Relaxed surfaces of LiHf3Se6 (P-31m)

Miller indices refer to the conventional cell with roughly a = 6.5 Å, c = 6.4 Å. A slab's termination, or an adsorbate's site, needn't be the most stable one. Unless it was free, the lattice is the bulk crystal's, which may come from another functional.

A (0001) slab (12 Hf, 4 Li and 24 Se atoms), relaxed in r2SCAN+rVV10:
40
Lattice="6.4402 0 0 0 11.1548 0 0 0 27.9185" pbc="T T F"
Li 6.432 0 7.784
Se 2.137 0 9.137
Se 5.357 1.855 9.134
Se 2.146 3.698 9.114
Se 5.392 5.577 9.109
Se 2.146 7.457 9.114
Se 5.357 9.299 9.134
Hf 3.234 5.577 10.643
Hf 3.2 1.876 10.736
Hf 0.019 3.737 10.708
Hf 0.019 7.417 10.708
Hf 3.2 9.278 10.736
Hf 6.427 0 10.799
Se 4.258 0 12.335
Se 1.07 1.881 12.34
Se 4.302 3.723 12.294
Se 1.087 5.577 12.301
Se 4.302 7.432 12.294
Se 1.07 9.274 12.34
Li 3.228 5.577 13.917
Li 6.432 0 14.002
Se 2.133 0 15.617
Se 5.359 1.855 15.624
Se 2.15 3.696 15.578
Se 5.402 5.577 15.584
Se 2.15 7.458 15.578
Se 5.359 9.3 15.624
Hf 3.234 5.577 17.12
Hf 3.202 1.84 17.21
Hf 0.02 3.701 17.183
Hf 0.02 7.454 17.183
Hf 3.202 9.315 17.21
Hf 6.427 0 17.276
Se 4.268 0 18.809
Se 1.074 1.879 18.805
Se 4.303 3.722 18.784
Se 1.083 5.577 18.782
Se 4.303 7.433 18.784
Se 1.074 9.275 18.805
Li 3.228 5.577 20.134

A (0001) slab (6 Hf, 2 Li and 12 Se atoms), relaxed in r2SCAN+rVV10 with the first 10 atoms held:
20
Lattice="6.4402 0 0 -3.2201 5.5774 0 0 0 26.2861" pbc="T T F"
Hf 0 0 10.73
Hf 3.22 1.859 10.73
Hf 0 3.718 10.73
Se 4.282 0 12.327
Se 1.079 1.869 12.327
Se -2.141 3.709 12.327
Li 0 0 13.959
Se 2.158 0 15.592
Se -1.079 1.869 15.592
Se 2.141 3.709 15.592
Li 0 0 7.797
Se 2.16 0 9.095
Se -1.08 1.87 9.095
Se 2.14 3.707 9.095
Hf 0 0 17.23
Hf 3.22 1.859 17.193
Hf 0 3.718 17.193
Se 4.285 0 18.764
Se 1.077 1.866 18.764
Se -2.143 3.711 18.764
